Relaxed surfaces of Cu2Ti3O7 (P-1)

Miller indices refer to the conventional cell with roughly a = 8.7 Å, b = 3.8 Å, c = 9.1 Å, alpha = 90.0°, beta = 102.3°, gamma = 90.0°. A slab's termination, or an adsorbate's site, needn't be the most stable one. Unless it was free, the lattice is the bulk crystal's, which may come from another functional.

A (1-10) slab with H2O added as an adsorbate (Cu24H2O85Ti36), relaxed in r2SCAN+U with the first 45 atoms held:
147
Lattice="9.5414 0 0 -3.9096 18.0579 0 0 0 25.0083" pbc="T T F"
O 6.431 2.509 6.314
O 4.495 11.518 6.309
O 7.704 0.068 6.746
O 5.824 9.084 6.735
O 0.278 1.252 7.03
O 3.518 2.862 6.954
Cu 1.974 1.872 7.052
Ti 8.06 2.235 7.059
O -0.859 3.977 7.148
O 7.185 6.524 7.109
Ti 6.1 11.314 7.055
O 1.567 11.889 7.087
O -2.817 13.035 7.126
O 5.197 15.574 7.076
O -1.645 10.332 7.182
Cu -0.031 11.133 7.245
Cu 2.386 4.224 7.445
Ti 5.535 17.457 7.42
O -0.233 7.709 7.537
Ti 7.543 8.494 7.456
O -2.218 16.77 7.535
O 4.931 0.494 7.632
O 3.007 9.49 7.63
Ti 5.151 2.549 7.682
Cu 1.367 8.627 7.66
Ti 3.146 11.584 7.678
Cu -0.606 17.656 7.659
Ti -0.684 5.714 7.813
Ti -2.579 14.748 7.835
O 4.472 6.963 8.083
Ti 4.617 8.831 8.132
O 2.469 15.952 8.051
Ti 2.608 17.805 8.138
O 5.574 4.353 8.178
O 3.66 13.373 8.19
O 1.186 5.425 8.327
Cu 2.737 6.441 8.325
Cu 0.779 15.298 8.25
O -0.845 14.526 8.412
Ti 4.087 14.994 8.54
O 7.185 1.819 8.64
Ti 6.043 5.977 8.56
O 5.279 10.822 8.66
O 6.668 8.284 9.045
O 4.669 17.304 9.023
O 7.976 5.649 9.37
Cu -0.373 13.038 9.373
O 5.976 14.688 9.355
O 4.86 2.297 9.693
Cu 1.478 4.122 9.672
O 2.931 11.305 9.695
O 4.343 8.871 10.138
O 2.37 17.9 10.117
O 0.074 11.602 10.425
Ti 6.67 2.023 10.526
O 5.752 6.254 10.494
Ti 4.739 11.035 10.523
O 3.786 15.277 10.492
O 1.979 2.638 10.624
O 7.175 3.649 10.92
Cu -1.522 10.871 10.893
O 5.204 12.667 10.92
O 3.45 0.198 11.005
Cu 0.388 1.878 11.036
Ti 6.239 8.278 10.981
O 1.504 9.222 11.029
Ti 4.285 17.305 10.965
Ti 1.734 11.309 11.12
O 8.296 1.096 11.215
Ti 3.677 2.279 11.173
O 6.385 10.13 11.239
O 2.957 6.633 11.299
Cu -0.103 8.378 11.272
Ti 5.644 14.469 11.327
O 1.033 15.659 11.284
Cu -2.064 17.404 11.253
Ti 7.605 5.444 11.374
O 7.832 7.532 11.512
Cu -0.601 14.88 11.458
O 5.873 16.555 11.5
Ti 1.131 17.508 11.537
O 4.13 4.082 11.574
Cu 1.322 5.882 11.616
Ti 3.094 8.487 11.583
O 2.153 13.107 11.564
O -2.194 14.127 11.869
O 5.542 1.473 12.009
Ti 4.602 5.707 11.978
O 3.591 10.504 12.024
Ti 2.655 14.73 11.972
O -0.275 5.139 12.059
O 4.994 7.884 12.396
O 3.047 16.91 12.385
O 6.414 5.434 12.804
Cu -1.703 12.641 12.815
O 4.462 14.449 12.81
O 3.351 2.068 13.149
Cu 0.166 3.707 13.119
O 1.361 11.123 13.119
O 2.698 8.505 13.533
O 0.744 17.506 13.48
O 4.073 5.909 13.84
O 2.139 14.932 13.86
Ti 5.24 1.754 13.96
Ti 3.283 10.754 13.963
O 0.629 2.225 14.09
Cu 6.581 10.312 14.203
O -1.415 11.336 14.155
Cu 8.548 1.448 14.252
O 5.677 3.372 14.3
O 3.76 12.385 14.327
Ti 4.696 7.916 14.387
Ti 2.812 17.003 14.362
O 6.858 0.796 14.455
O 4.856 9.784 14.486
Ti 2.364 2.008 14.672
Ti 0.46 11.071 14.656
Ti 6.199 5.159 14.816
Cu -1.595 8.12 14.8
Ti 4.168 14.191 14.817
Cu -3.525 17.154 14.843
O 6.318 7.247 14.873
O 0.006 9.042 14.881
O 4.391 16.252 14.874
Cu -2.604 12.542 15.045
O -1.911 18.041 14.97
Ti 1.712 8.231 15.125
Ti -0.124 17.357 15.084
Cu -0.171 5.581 15.214
O 1.436 6.39 15.224
O 0.614 12.796 15.34
O 4.131 1.177 15.429
O 2.599 3.708 15.394
O 7.773 4.837 15.417
Ti 3.264 5.424 15.436
O 2.108 10.286 15.413
Ti 1.263 14.534 15.442
Cu -2.198 14.887 15.464
O -0.503 15.509 15.486
O 5.801 13.893 15.552
O 3.534 7.568 15.798
O 1.619 16.674 15.755
O 4.858 5.19 16.193
O 2.884 14.23 16.187
O 1.58 8.476 17.321
H 1.699 9.435 17.396
H 2.454 8.11 17.53

A (1-10) slab with H2O added as an adsorbate (Cu24H2O85Ti36), relaxed in r2SCAN+U with the first 45 atoms held:
147
Lattice="9.5414 0 0 -3.9096 18.0579 0 0 0 25.0083" pbc="T T F"
O 6.431 2.509 6.314
O 4.495 11.518 6.309
O 7.704 0.068 6.746
O 5.824 9.084 6.735
O 0.278 1.252 7.03
O 3.518 2.862 6.954
Cu 1.974 1.872 7.052
Ti 8.06 2.235 7.059
O -0.859 3.977 7.148
O 7.185 6.524 7.109
Ti 6.1 11.314 7.055
O 1.567 11.889 7.087
O -2.817 13.035 7.126
O 5.197 15.574 7.076
O -1.645 10.332 7.182
Cu -0.031 11.133 7.245
Cu 2.386 4.224 7.445
Ti 5.535 17.457 7.42
O -0.233 7.709 7.537
Ti 7.543 8.494 7.456
O -2.218 16.77 7.535
O 4.931 0.494 7.632
O 3.007 9.49 7.63
Ti 5.151 2.549 7.682
Cu 1.367 8.627 7.66
Ti 3.146 11.584 7.678
Cu -0.606 17.656 7.659
Ti -0.684 5.714 7.813
Ti -2.579 14.748 7.835
O 4.472 6.963 8.083
Ti 4.617 8.831 8.132
O 2.469 15.952 8.051
Ti 2.608 17.805 8.138
O 5.574 4.353 8.178
O 3.66 13.373 8.19
O 1.186 5.425 8.327
Cu 2.737 6.441 8.325
Cu 0.779 15.298 8.25
O -0.845 14.526 8.412
Ti 4.087 14.994 8.54
O 7.185 1.819 8.64
Ti 6.043 5.977 8.56
O 5.279 10.822 8.66
O 6.668 8.284 9.045
O 4.669 17.304 9.023
O 7.969 5.647 9.368
Cu -0.376 13.037 9.373
O 5.978 14.688 9.354
O 4.862 2.314 9.706
Cu 1.487 4.13 9.679
O 2.933 11.308 9.687
O 4.346 8.863 10.129
O 2.374 17.901 10.116
O 0.068 11.601 10.424
Ti 6.671 2.015 10.527
O 5.74 6.252 10.513
Ti 4.744 11.039 10.521
O 3.795 15.278 10.491
O 1.991 2.649 10.634
O 7.164 3.644 10.932
Cu -1.526 10.865 10.891
O 5.214 12.667 10.919
O 3.458 0.201 11.004
Cu 0.4 1.88 11.033
Ti 6.249 8.258 10.969
O 1.5 9.218 10.994
Ti 4.296 17.305 10.963
Ti 1.735 11.322 11.113
O 8.306 1.097 11.208
Ti 3.689 2.304 11.194
O 6.379 10.119 11.236
Cu -2.055 17.408 11.246
O 2.953 6.637 11.328
Cu -0.102 8.373 11.251
Ti 5.654 14.472 11.328
O 1.044 15.656 11.28
Ti 7.583 5.435 11.366
O 7.836 7.531 11.511
Ti 3.087 8.495 11.534
Cu -0.591 14.879 11.454
O 5.884 16.557 11.496
Ti 1.13 17.507 11.533
Cu 1.316 5.884 11.635
O 2.16 13.113 11.551
O 4.117 4.092 11.662
O -2.184 14.128 11.868
O 5.552 1.459 12.013
O -0.288 5.139 12.044
O 3.578 10.507 12.001
Ti 2.666 14.732 11.972
Ti 4.576 5.728 12.084
O 5.008 7.885 12.411
O 3.063 16.902 12.382
O 6.41 5.455 12.816
Cu -1.691 12.641 12.814
O 4.476 14.447 12.807
Cu 0.161 3.697 13.09
O 1.354 11.134 13.104
O 3.365 2.023 13.158
O 2.693 8.519 13.483
O 0.764 17.478 13.48
Ti 3.287 10.754 13.948
O 2.156 14.923 13.863
Ti 5.252 1.725 13.964
O 0.639 2.198 14.033
O 4.094 6.004 13.956
Cu 6.588 10.315 14.145
O -1.406 11.33 14.147
Cu 8.556 1.432 14.223
O 5.732 3.337 14.277
O 3.768 12.384 14.317
Ti 4.754 7.89 14.353
O 4.865 9.782 14.399
Ti 2.834 16.982 14.353
O 6.875 0.772 14.455
Ti 2.346 1.901 14.657
Ti 0.475 11.087 14.659
Ti 6.217 5.127 14.801
Cu -1.584 8.126 14.826
Ti 4.188 14.174 14.82
Cu -3.509 17.116 14.842
O 6.329 7.278 14.918
O 0.001 9.053 14.895
O 4.408 16.233 14.873
Ti 1.699 8.262 14.99
Cu -2.593 12.524 15.045
O -1.894 17.991 14.965
Cu -0.097 5.653 15.14
O 1.54 6.43 15.078
Ti -0.082 17.323 15.094
O 7.839 4.911 15.347
O 0.629 12.8 15.339
O 4.157 1.126 15.436
O 2.097 10.274 15.375
O 2.602 3.541 15.485
Ti 1.29 14.528 15.455
Cu -2.176 14.863 15.487
O -0.481 15.487 15.517
O 5.819 13.877 15.558
Ti 3.203 5.231 15.685
O 1.647 16.652 15.759
O 3.499 7.948 15.918
O 4.941 5.09 16.173
O 2.911 14.218 16.194
H 3.452 7.406 16.736
O 2.728 5.878 17.394
H 3.314 5.541 18.083

A (1-10) slab with H2O added as an adsorbate (Cu24H2O85Ti36), relaxed in r2SCAN+U with the first 45 atoms held:
147
Lattice="9.5414 0 0 -3.9096 18.0579 0 0 0 25.0083" pbc="T T F"
O 6.431 2.509 6.314
O 4.495 11.518 6.309
O 7.704 0.068 6.746
O 5.824 9.084 6.735
O 0.278 1.252 7.03
O 3.518 2.862 6.954
Cu 1.974 1.872 7.052
Ti 8.06 2.235 7.059
O -0.859 3.977 7.148
O 7.185 6.524 7.109
Ti 6.1 11.314 7.055
O 1.567 11.889 7.087
O -2.817 13.035 7.126
O 5.197 15.574 7.076
O -1.645 10.332 7.182
Cu -0.031 11.133 7.245
Cu 2.386 4.224 7.445
Ti 5.535 17.457 7.42
O -0.233 7.709 7.537
Ti 7.543 8.494 7.456
O -2.218 16.77 7.535
O 4.931 0.494 7.632
O 3.007 9.49 7.63
Ti 5.151 2.549 7.682
Cu 1.367 8.627 7.66
Ti 3.146 11.584 7.678
Cu -0.606 17.656 7.659
Ti -0.684 5.714 7.813
Ti -2.579 14.748 7.835
O 4.472 6.963 8.083
Ti 4.617 8.831 8.132
O 2.469 15.952 8.051
Ti 2.608 17.805 8.138
O 5.574 4.353 8.178
O 3.66 13.373 8.19
O 1.186 5.425 8.327
Cu 2.737 6.441 8.325
Cu 0.779 15.298 8.25
O -0.845 14.526 8.412
Ti 4.087 14.994 8.54
O 7.185 1.819 8.64
Ti 6.043 5.977 8.56
O 5.279 10.822 8.66
O 6.668 8.284 9.045
O 4.669 17.304 9.023
O 7.973 5.647 9.37
Cu -0.376 13.038 9.376
O 5.978 14.689 9.356
O 4.86 2.305 9.698
Cu 1.48 4.122 9.673
O 2.929 11.311 9.691
O 4.348 8.869 10.123
O 2.37 17.9 10.118
O 0.067 11.604 10.43
Ti 6.671 2.02 10.527
O 5.745 6.249 10.504
Ti 4.739 11.041 10.52
O 3.788 15.278 10.493
O 1.983 2.64 10.628
O 7.168 3.647 10.928
Cu -1.528 10.868 10.896
O 5.207 12.67 10.92
O 3.454 0.199 11.007
Cu 0.392 1.877 11.033
Ti 6.239 8.266 10.983
O 1.5 9.217 10.986
Ti 4.289 17.303 10.965
Ti 1.731 11.309 11.119
O 8.299 1.095 11.213
Ti 3.683 2.292 11.179
Cu -0.105 8.373 11.247
O 6.377 10.124 11.239
O 2.951 6.624 11.283
Ti 5.652 14.471 11.33
O 1.036 15.657 11.288
Cu -2.059 17.407 11.251
Ti 7.591 5.442 11.373
O 7.833 7.529 11.511
Ti 3.09 8.479 11.522
Cu -0.598 14.876 11.464
O 5.878 16.557 11.498
Ti 1.132 17.507 11.536
O 4.122 4.085 11.618
Cu 1.314 5.877 11.614
O 2.155 13.105 11.571
O -2.19 14.12 11.877
O 5.545 1.471 12.013
Ti 4.585 5.719 12.028
O 3.578 10.504 12.002
Ti 2.659 14.727 11.975
O -0.284 5.135 12.054
O 4.986 7.878 12.393
O 3.053 16.909 12.386
O 6.406 5.446 12.813
Cu -1.69 12.633 12.824
O 4.469 14.451 12.81
Cu 0.162 3.705 13.116
O 1.349 11.106 13.119
O 3.35 2.045 13.155
O 2.678 8.489 13.454
O 0.754 17.496 13.483
O 4.059 5.951 13.893
Ti 3.287 10.764 13.943
O 2.146 14.928 13.864
Ti 5.247 1.746 13.964
O 0.635 2.223 14.088
Cu 6.585 10.305 14.166
O -1.405 11.321 14.161
Cu 8.551 1.45 14.25
O 5.687 3.363 14.3
O 3.757 12.393 14.322
Ti 4.694 7.904 14.393
O 4.854 9.783 14.42
Ti 2.82 16.995 14.362
O 6.866 0.79 14.457
Ti 2.361 1.956 14.666
Ti 0.471 11.04 14.678
Ti 6.192 5.16 14.814
Cu -1.59 8.127 14.847
Ti 4.178 14.188 14.819
Cu -3.515 17.14 14.843
O 6.31 7.27 14.901
O 4.4 16.25 14.875
Ti 1.763 8.243 15.008
O 0.011 9.043 14.96
Cu -2.598 12.522 15.048
O -1.901 18.026 14.969
O 1.448 6.403 15.137
Ti -0.099 17.339 15.09
Cu -0.17 5.609 15.173
O 0.637 12.776 15.349
O 4.139 1.16 15.436
O 2.617 3.668 15.418
O 7.776 4.867 15.41
O 2.129 10.242 15.382
Ti 1.273 14.51 15.446
Ti 3.204 5.367 15.532
O 5.813 13.882 15.548
Cu -2.183 14.869 15.461
O -0.488 15.493 15.487
O 3.47 7.735 15.816
O 1.631 16.675 15.761
O 4.883 5.179 16.186
O 2.898 14.23 16.191
H 3.086 6.794 17.508
O 2.77 5.877 17.617
H 3.485 5.433 18.094

A (1-10) slab with H2O added as an adsorbate (Cu24H2O85Ti36), relaxed in r2SCAN+U with the first 45 atoms held:
147
Lattice="9.5414 0 0 -3.9096 18.0579 0 0 0 25.0083" pbc="T T F"
O 6.431 2.509 6.314
O 4.495 11.518 6.309
O 7.704 0.068 6.746
O 5.824 9.084 6.735
O 0.278 1.252 7.03
O 3.518 2.862 6.954
Cu 1.974 1.872 7.052
Ti 8.06 2.235 7.059
O -0.859 3.977 7.148
O 7.185 6.524 7.109
Ti 6.1 11.314 7.055
O 1.567 11.889 7.087
O -2.817 13.035 7.126
O 5.197 15.574 7.076
O -1.645 10.332 7.182
Cu -0.031 11.133 7.245
Cu 2.386 4.224 7.445
Ti 5.535 17.457 7.42
O -0.233 7.709 7.537
Ti 7.543 8.494 7.456
O -2.218 16.77 7.535
O 4.931 0.494 7.632
O 3.007 9.49 7.63
Ti 5.151 2.549 7.682
Cu 1.367 8.627 7.66
Ti 3.146 11.584 7.678
Cu -0.606 17.656 7.659
Ti -0.684 5.714 7.813
Ti -2.579 14.748 7.835
O 4.472 6.963 8.083
Ti 4.617 8.831 8.132
O 2.469 15.952 8.051
Ti 2.608 17.805 8.138
O 5.574 4.353 8.178
O 3.66 13.373 8.19
O 1.186 5.425 8.327
Cu 2.737 6.441 8.325
Cu 0.779 15.298 8.25
O -0.845 14.526 8.412
Ti 4.087 14.994 8.54
O 7.185 1.819 8.64
Ti 6.043 5.977 8.56
O 5.279 10.822 8.66
O 6.668 8.284 9.045
O 4.669 17.304 9.023
O 7.977 5.649 9.371
Cu -0.375 13.045 9.386
O 5.975 14.687 9.356
O 4.863 2.297 9.691
Cu 1.475 4.115 9.667
O 2.926 11.32 9.698
O 4.345 8.873 10.122
O 2.371 17.896 10.118
O 0.069 11.614 10.445
Ti 6.674 2.021 10.528
O 5.754 6.251 10.496
Ti 4.736 11.042 10.52
O 3.779 15.275 10.501
O 1.978 2.631 10.617
O 7.178 3.648 10.925
Cu -1.526 10.875 10.903
O 5.199 12.668 10.925
O 3.454 0.195 11.002
Cu 0.388 1.873 11.033
Ti 6.245 8.274 10.978
O 1.499 9.222 10.99
Ti 4.282 17.295 10.969
Ti 1.735 11.323 11.13
O 8.295 1.091 11.213
Ti 3.678 2.277 11.167
O 6.379 10.128 11.241
Cu -2.06 17.402 11.248
O 2.955 6.623 11.261
Cu -0.104 8.377 11.25
Ti 5.644 14.473 11.327
O 1.029 15.657 11.306
Ti 7.6 5.439 11.378
O 7.833 7.533 11.514
Ti 3.085 8.476 11.521
Cu -0.605 14.876 11.483
O 5.876 16.554 11.496
Ti 1.137 17.507 11.533
O 4.127 4.083 11.576
Cu 1.318 5.878 11.6
O 2.151 13.106 11.612
O -2.199 14.115 11.882
O 5.543 1.477 12.005
Ti 4.596 5.707 11.982
O 3.578 10.497 12.009
Ti 2.65 14.74 12.018
O -0.277 5.145 12.065
O 4.986 7.878 12.381
O 3.05 16.91 12.397
O 6.405 5.437 12.809
Cu -1.69 12.634 12.836
O 4.468 14.46 12.812
O 3.349 2.067 13.137
Cu 0.162 3.71 13.12
O 1.35 11.083 13.138
O 2.664 8.458 13.461
O 0.764 17.521 13.474
O 4.052 5.926 13.844
Ti 3.291 10.765 13.942
O 2.152 14.958 13.912
Ti 5.244 1.751 13.962
O 0.626 2.226 14.089
Cu 8.545 1.448 14.245
Cu 6.595 10.3 14.169
O -1.394 11.316 14.172
O 5.674 3.375 14.312
O 3.766 12.384 14.307
O 6.858 0.791 14.449
Ti 4.719 7.912 14.366
O 4.861 9.78 14.424
Ti 2.795 16.988 14.388
Ti 2.367 2.008 14.66
Ti 0.468 10.99 14.687
Ti 6.185 5.156 14.825
Cu -1.577 8.11 14.84
Ti 4.184 14.197 14.813
Cu -3.526 17.161 14.849
O 6.325 7.255 14.874
O 4.389 16.267 14.897
O 0.023 9.026 14.967
Ti -0.131 17.346 15.047
O -1.914 18.049 14.969
Ti 1.802 8.244 15.052
Cu -2.593 12.512 15.06
Cu -0.178 5.611 15.265
O 1.436 6.411 15.331
Cu -2.182 14.873 15.342
O -0.485 15.483 15.276
O 4.119 1.19 15.412
O 2.601 3.719 15.378
O 7.764 4.856 15.422
Ti 3.234 5.433 15.449
O 2.148 10.211 15.401
O 0.653 12.734 15.387
O 5.826 13.885 15.537
Ti 1.234 14.45 15.52
O 3.512 7.659 15.771
O 1.592 16.748 15.809
O 4.838 5.226 16.197
O 2.949 14.191 16.179
H 1.178 15.816 17.558
O 0.911 14.883 17.651
H 1.685 14.458 18.047

A (1-10) slab with NH3 added as an adsorbate (Cu24H3NO84Ti36), relaxed in r2SCAN+U with the first 45 atoms held:
148
Lattice="9.5414 0 0 -3.9096 18.0579 0 0 0 25.0083" pbc="T T F"
O 6.431 2.509 6.314
O 4.495 11.518 6.309
O 7.704 0.068 6.746
O 5.824 9.084 6.735
O 0.278 1.252 7.03
O 3.518 2.862 6.954
Cu 1.974 1.872 7.052
Ti 8.06 2.235 7.059
O -0.859 3.977 7.148
O 7.185 6.524 7.109
Ti 6.1 11.314 7.055
O 1.567 11.889 7.087
O -2.817 13.035 7.126
O 5.197 15.574 7.076
O -1.645 10.332 7.182
Cu -0.031 11.133 7.245
Cu 2.386 4.224 7.445
Ti 5.535 17.457 7.42
O -0.233 7.709 7.537
Ti 7.543 8.494 7.456
O -2.218 16.77 7.535
O 4.931 0.494 7.632
O 3.007 9.49 7.63
Ti 5.151 2.549 7.682
Cu 1.367 8.627 7.66
Ti 3.146 11.584 7.678
Cu -0.606 17.656 7.659
Ti -0.684 5.714 7.813
Ti -2.579 14.748 7.835
O 4.472 6.963 8.083
Ti 4.617 8.831 8.132
O 2.469 15.952 8.051
Ti 2.608 17.805 8.138
O 5.574 4.353 8.178
O 3.66 13.373 8.19
O 1.186 5.425 8.327
Cu 2.737 6.441 8.325
Cu 0.779 15.298 8.25
O -0.845 14.526 8.412
Ti 4.087 14.994 8.54
O 7.185 1.819 8.64
Ti 6.043 5.977 8.56
O 5.279 10.822 8.66
O 6.668 8.284 9.045
O 4.669 17.304 9.023
O 7.978 5.647 9.372
Cu -0.389 13.053 9.402
O 5.985 14.694 9.365
O 4.858 2.3 9.699
Cu 1.478 4.12 9.672
O 2.923 11.311 9.694
O 4.347 8.867 10.119
O 2.363 17.898 10.118
Ti 6.668 2.024 10.53
O 5.754 6.247 10.499
Ti 4.736 11.048 10.514
O 0.056 11.625 10.462
O 3.771 15.284 10.483
O 1.978 2.642 10.634
O 7.171 3.649 10.929
Cu -1.54 10.906 10.948
O 5.216 12.675 10.915
O 3.445 0.201 11.013
Cu 0.386 1.879 11.042
Ti 6.254 8.289 10.976
O 1.501 9.214 10.989
Ti 4.277 17.303 10.963
Ti 1.718 11.303 11.125
O 8.292 1.094 11.215
Ti 3.679 2.285 11.18
O 6.371 10.133 11.235
O 2.954 6.621 11.282
Cu -0.104 8.374 11.254
Ti 5.652 14.474 11.339
O 0.997 15.65 11.294
Cu -2.07 17.408 11.26
Ti 7.603 5.444 11.381
O 7.835 7.526 11.513
Ti 3.094 8.478 11.522
Cu -0.637 14.873 11.549
O 5.864 16.56 11.5
Ti 1.124 17.503 11.532
O 4.13 4.084 11.6
Cu 1.317 5.873 11.615
O 2.151 13.1 11.571
O 5.542 1.475 12.019
Ti 4.601 5.715 11.99
O 3.584 10.493 11.994
O -2.236 14.147 12.023
Ti 2.636 14.729 11.953
O -0.278 5.131 12.073
O 4.993 7.884 12.378
O 3.035 16.905 12.383
O 6.41 5.44 12.817
O 4.443 14.452 12.788
Cu 0.166 3.704 13.14
O 1.376 11.082 13.136
Cu -1.774 12.736 13.093
O 3.354 2.062 13.156
O 2.685 8.482 13.469
O 0.756 17.492 13.477
O 4.074 5.944 13.861
Ti 3.266 10.773 13.915
O 2.147 14.915 13.853
Ti 5.243 1.757 13.976
O 0.634 2.225 14.12
O -1.326 11.288 14.124
Cu 8.554 1.437 14.262
O 5.683 3.375 14.347
Cu 6.576 10.543 14.318
O 3.726 12.392 14.321
Ti 4.747 7.954 14.359
O 4.892 9.832 14.428
Ti 2.791 16.998 14.36
O 6.859 0.786 14.461
Ti 2.376 1.987 14.678
Ti 0.418 11.033 14.672
Ti 6.198 5.179 14.827
Ti 4.168 14.225 14.773
Cu -3.522 17.14 14.815
O 6.345 7.292 14.883
Cu -1.548 8.144 14.874
O 4.391 16.253 14.854
O 0.06 9.044 15.024
O -1.905 18.014 14.961
Ti 1.836 8.284 15.074
Ti -0.133 17.305 15.062
Cu -0.135 5.654 15.289
Cu -2.1 14.6 15.265
O 4.128 1.148 15.422
O 2.638 3.705 15.386
O 7.792 4.911 15.402
O 1.497 6.43 15.405
O 2.209 10.218 15.432
O 0.673 12.747 15.399
O 5.82 13.815 15.426
Ti 1.276 14.478 15.429
O -0.493 15.424 15.356
Ti 3.251 5.423 15.455
O 3.567 7.738 15.789
O 1.6 16.656 15.759
O 4.858 5.252 16.213
Cu 5.55 12.192 16.238
O 2.923 14.233 16.178
H 3.852 10.609 16.831
H 5.27 9.857 17.066
N 4.795 10.743 17.207
H 4.712 10.886 18.207

A (1-10) slab with NH3 added as an adsorbate (Cu24H3NO84Ti36), relaxed in r2SCAN+U with the first 45 atoms held:
148
Lattice="9.5414 0 0 -3.9096 18.0579 0 0 0 25.0083" pbc="T T F"
O 6.431 2.509 6.314
O 4.495 11.518 6.309
O 7.704 0.068 6.746
O 5.824 9.084 6.735
O 0.278 1.252 7.03
O 3.518 2.862 6.954
Cu 1.974 1.872 7.052
Ti 8.06 2.235 7.059
O -0.859 3.977 7.148
O 7.185 6.524 7.109
Ti 6.1 11.314 7.055
O 1.567 11.889 7.087
O -2.817 13.035 7.126
O 5.197 15.574 7.076
O -1.645 10.332 7.182
Cu -0.031 11.133 7.245
Cu 2.386 4.224 7.445
Ti 5.535 17.457 7.42
O -0.233 7.709 7.537
Ti 7.543 8.494 7.456
O -2.218 16.77 7.535
O 4.931 0.494 7.632
O 3.007 9.49 7.63
Ti 5.151 2.549 7.682
Cu 1.367 8.627 7.66
Ti 3.146 11.584 7.678
Cu -0.606 17.656 7.659
Ti -0.684 5.714 7.813
Ti -2.579 14.748 7.835
O 4.472 6.963 8.083
Ti 4.617 8.831 8.132
O 2.469 15.952 8.051
Ti 2.608 17.805 8.138
O 5.574 4.353 8.178
O 3.66 13.373 8.19
O 1.186 5.425 8.327
Cu 2.737 6.441 8.325
Cu 0.779 15.298 8.25
O -0.845 14.526 8.412
Ti 4.087 14.994 8.54
O 7.185 1.819 8.64
Ti 6.043 5.977 8.56
O 5.279 10.822 8.66
O 6.668 8.284 9.045
O 4.669 17.304 9.023
O 7.973 5.646 9.37
Cu -0.377 13.038 9.375
O 5.978 14.69 9.357
O 4.86 2.303 9.697
Cu 1.479 4.121 9.672
O 2.928 11.312 9.691
O 4.348 8.87 10.121
O 2.369 17.9 10.118
O 0.066 11.603 10.429
Ti 6.67 2.02 10.527
O 5.748 6.248 10.505
Ti 4.739 11.04 10.521
O 3.786 15.277 10.493
O 1.981 2.638 10.625
O 7.168 3.646 10.928
Cu -1.529 10.867 10.895
O 5.206 12.669 10.921
O 3.452 0.198 11.005
Cu 0.39 1.875 11.03
Ti 6.239 8.265 10.982
O 1.499 9.217 10.979
Ti 4.287 17.302 10.965
Ti 1.73 11.306 11.118
O 8.297 1.094 11.215
Ti 3.682 2.295 11.177
Cu -0.105 8.372 11.245
O 6.376 10.124 11.24
Cu -2.061 17.406 11.25
O 2.951 6.623 11.278
Ti 5.65 14.47 11.33
O 1.033 15.656 11.286
Ti 7.588 5.442 11.374
O 7.833 7.529 11.513
Ti 3.089 8.477 11.517
Cu -0.601 14.875 11.464
O 5.876 16.556 11.5
Ti 1.129 17.506 11.534
O 4.12 4.084 11.616
Cu 1.314 5.878 11.612
O 2.152 13.103 11.572
O -2.192 14.119 11.88
O 5.542 1.471 12.014
Ti 4.584 5.719 12.032
O 3.576 10.503 12.002
Ti 2.656 14.726 11.973
O -0.285 5.137 12.056
O 4.985 7.878 12.39
O 3.05 16.908 12.387
O 6.407 5.442 12.816
Cu -1.694 12.63 12.824
O 4.466 14.451 12.811
Cu 0.159 3.7 13.109
O 1.343 11.099 13.118
O 3.346 2.044 13.153
O 2.673 8.489 13.446
O 0.748 17.495 13.481
O 4.065 5.951 13.888
Ti 3.283 10.759 13.943
O 2.142 14.927 13.863
Ti 5.241 1.746 13.964
O 0.628 2.22 14.084
Cu 8.544 1.447 14.245
Cu 6.575 10.303 14.172
O -1.412 11.317 14.162
O 5.673 3.364 14.308
O 3.752 12.389 14.324
Ti 4.685 7.891 14.389
O 4.845 9.775 14.427
Ti 2.814 16.994 14.362
O 6.859 0.789 14.458
Ti 2.356 1.963 14.663
Ti 0.465 11.031 14.676
Ti 6.174 5.162 14.82
Cu -1.598 8.128 14.849
Ti 4.171 14.184 14.817
Cu -3.521 17.14 14.845
O 6.306 7.266 14.903
O 4.393 16.249 14.878
Ti 1.764 8.234 15.002
O 0.004 9.041 14.968
Cu -2.605 12.52 15.047
O -1.908 18.027 14.973
O 1.413 6.402 15.119
Ti -0.106 17.338 15.086
Cu -0.201 5.606 15.15
O 0.632 12.77 15.349
O 4.133 1.16 15.436
O 2.605 3.669 15.418
O 7.755 4.858 15.428
O 2.125 10.234 15.381
Ti 1.265 14.504 15.442
O 5.806 13.88 15.548
Cu -2.19 14.868 15.456
O -0.495 15.491 15.483
Ti 3.196 5.379 15.558
O 3.452 7.693 15.796
O 1.623 16.675 15.761
O 4.867 5.189 16.197
O 2.889 14.228 16.191
N 2.586 5.603 17.672
H 1.591 5.538 17.855
H 2.919 6.515 17.968
H 3.07 4.9 18.219
